Relaxed structures: Fm-3m Cu(111) on P-3c1 Mg4Nb2O9(0001)

4 cells of Cu(111) on 1 of Mg4Nb2O9(0001), with [01-1] along [11-20]; the film is strained by +1.8% and +1.8% in the plane and −1.1% along its normal. The learned potential PET-MAD placed the film on the substrate, for up to three pairs of terminations. DFT then relaxed up to 6 Å on each side of the interface, with the rest of the substrate held and the rest of the film rigid, and the same atoms of each slab alone.

The interface (Cu24Mg12Nb6O27), relaxed in r2SCAN+rVV10:
69
Lattice="5.1378 0 0 -2.5689 4.4495 0 0 0 44.8" pbc="T T F"
Mg -0.002 2.964 6.602
O 4.184 1.386 6.948
O 1.679 0.129 6.95
O 1.841 2.925 6.951
Nb 2.567 4.447 7.765
Mg 2.568 1.481 8.336
O 0.744 1.305 9.264
O -1.814 3.15 9.267
O 1.064 4.442 9.265
Mg -0.001 2.966 10.13
Nb 0 0 10.773
O -0.747 1.55 11.585
O 1.6 3.028 11.585
O -0.853 4.321 11.585
Mg 2.569 1.483 12.534
Mg 0 2.966 12.99
O 3.422 0.128 13.938
O 0.969 1.422 13.938
O 3.316 2.9 13.938
Nb 0 0 14.738
Mg 2.569 1.483 15.429
O 1.491 0 16.247
O -0.746 1.291 16.247
O 1.823 3.158 16.247
Mg 0 2.966 17.064
Nb 0 0 17.755
O 0.747 1.55 18.555
O -1.6 3.028 18.555
O 0.853 4.321 18.555
Mg 2.569 1.483 19.503
Mg 0 2.966 19.959
O 1.716 0.128 20.908
O 4.169 1.422 20.908
O 1.822 2.9 20.908
Nb 0 0 21.714
Mg 2.568 1.484 22.368
O 3.628 0.001 23.219
O 0.756 1.305 23.222
O 3.316 3.144 23.222
Mg -0.005 2.968 24.163
Nb 5.133 0.002 24.704
O -0.722 1.526 25.523
O 1.598 3.08 25.545
O -0.902 4.304 25.544
Mg 2.561 1.487 25.978
Cu 1.352 3.614 28.131
Cu -1.203 3.691 28.13
Cu 0.019 1.446 28.161
Cu 2.635 1.431 28.447
Cu 0.068 4.346 30.244
Cu -2.511 4.389 30.157
Cu -1.192 2.2 30.253
Cu 1.305 2.182 30.251
Cu 1.371 0.662 32.236
Cu 3.948 0.664 32.233
Cu 2.655 2.896 32.24
Cu 0.089 2.891 32.285
Cu 0.104 1.4 34.274
Cu 2.673 1.4 34.274
Cu -1.181 3.625 34.274
Cu 1.388 3.625 34.274
Cu -1.177 2.134 36.284
Cu 1.392 2.134 36.284
Cu -2.461 4.358 36.284
Cu 0.108 4.358 36.284
Cu 1.392 0.651 38.285
Cu 3.961 0.651 38.285
Cu 0.108 2.876 38.285
Cu 2.676 2.876 38.285

The strained slab of Fm-3m Cu(111) alone (Cu24), relaxed in r2SCAN+rVV10:
24
Lattice="5.1378 0 0 -2.5689 4.4495 0 0 0 23.04" pbc="T T F"
Cu 0.038 1.43 6.482
Cu 2.607 1.43 6.482
Cu -1.247 3.655 6.482
Cu 1.322 3.655 6.482
Cu -1.246 2.171 8.48
Cu 1.323 2.171 8.48
Cu -2.531 4.396 8.48
Cu 0.038 4.396 8.48
Cu 1.34 0.68 10.501
Cu 3.909 0.68 10.501
Cu 0.055 2.905 10.501
Cu 2.624 2.905 10.501
Cu 0.062 1.419 12.523
Cu 2.631 1.419 12.523
Cu -1.223 3.644 12.523
Cu 1.346 3.644 12.523
Cu -1.219 2.153 14.533
Cu 1.35 2.153 14.533
Cu -2.503 4.378 14.533
Cu 0.066 4.378 14.533
Cu 1.35 0.671 16.534
Cu 3.919 0.671 16.534
Cu 0.066 2.896 16.534
Cu 2.635 2.896 16.534
